Relaxed structures from a DFT study of the aqueous cleavage of the Si-O bond of Si(OH)3-OSiH3 (a cluster model of SiO2) by water; 2 further explicit waters

They can include metastable forms and fragments. Learned potentials proposed many of the starting structures.

The reactants' complex (12 H, 7 O and 2 Si atoms, singlet), relaxed in B3LYP-D4 in a continuum of water:
21
pbc="F F F"
O 1.103 -0.899 -0.837
Si -0.475 -0.642 -0.42
O -0.81 0.89 -0.858
O -0.723 -0.939 1.162
O -1.432 -1.637 -1.266
Si -2.762 -2.608 -1.314
O 2.909 1.213 -0.486
O 0.808 2.573 0.549
O 0.272 0.996 2.749
H 1.516 -1.737 -0.574
H -0.305 1.609 -0.402
H -0.346 -0.285 1.812
H -2.61 -3.529 -2.463
H -2.869 -3.384 -0.055
H -3.978 -1.779 -1.492
H 1.665 2.244 0.171
H 2.343 0.434 -0.684
H 0.83 3.54 0.491
H 3.241 1.51 -1.347
H 1.101 0.767 3.197
H 0.523 1.664 2.068

The products' complex (12 H, 7 O and 2 Si atoms, singlet), relaxed in B3LYP-D4 in a continuum of water:
21
pbc="F F F"
O -0.698 1.257 2.015
Si -1.544 -0.072 1.561
O -0.554 -1.369 1.438
O -2.391 0.186 0.185
O -0.532 0.748 -1.765
Si -0.023 -0.419 -2.831
O 2.031 -0.943 0.583
O -2.706 -0.379 2.669
O 1.227 1.611 0.075
H 0.029 1.54 1.411
H 0.383 -1.241 1.157
H -1.841 0.405 -0.604
H 0.774 -1.46 -2.133
H 0.805 0.173 -3.91
H -1.25 -1.016 -3.404
H 0.153 1.169 -1.179
H 2.221 -1.451 -0.223
H -2.437 -0.664 3.554
H 1.88 2.318 -0.046
H 1.731 0.78 0.243
H 2.742 -1.17 1.203

An intermediate (12 H, 7 O and 2 Si atoms, singlet), relaxed in B3LYP-D4 in a continuum of water:
21
pbc="F F F"
O -0.753 0.926 -0.655
Si -0.073 -0.601 -0.802
O 0.318 -1.111 -2.336
O 0.651 -1.262 0.535
O -1.52 -1.476 -0.651
Si -2.206 -2.51 0.413
O 2.458 2.001 0.917
O -0.124 2.634 1.425
O 1.683 0.419 -1.032
H -1.721 0.88 -0.603
H -0.344 -1.714 -2.705
H 1.575 -1.039 0.714
H -2.315 -1.91 1.769
H -3.572 -2.827 -0.073
H -1.437 -3.777 0.521
H 2.836 1.497 1.654
H 1.571 2.311 1.233
H -0.401 2.068 0.665
H -0.366 3.537 1.17
H 1.746 0.918 -1.862
H 1.993 1.035 -0.295

An intermediate (12 H, 7 O and 2 Si atoms, singlet), relaxed in B3LYP-D4 in a continuum of water:
21
pbc="F F F"
O 1.423 -0.598 -0.209
Si 0.894 0.919 0.277
O 2.422 1.649 -0.005
O 0.764 1.247 1.909
O -0.824 0.007 0.623
Si -1.324 -0.624 2.103
O -0.017 1.814 -0.796
O -2.109 -0.77 -1.454
O 0.132 -2.104 -2.12
H 2.362 -0.598 -0.453
H 2.497 2.585 0.225
H 1.567 1.601 2.318
H -2.444 -1.534 1.768
H -1.808 0.449 2.995
H -0.225 -1.387 2.727
H -2.296 -0.037 -2.061
H 0.516 2.411 -1.34
H -1.364 -0.257 -0.208
H -1.362 -1.279 -1.868
H 0.55 -1.912 -2.973
H 0.646 -1.582 -1.457
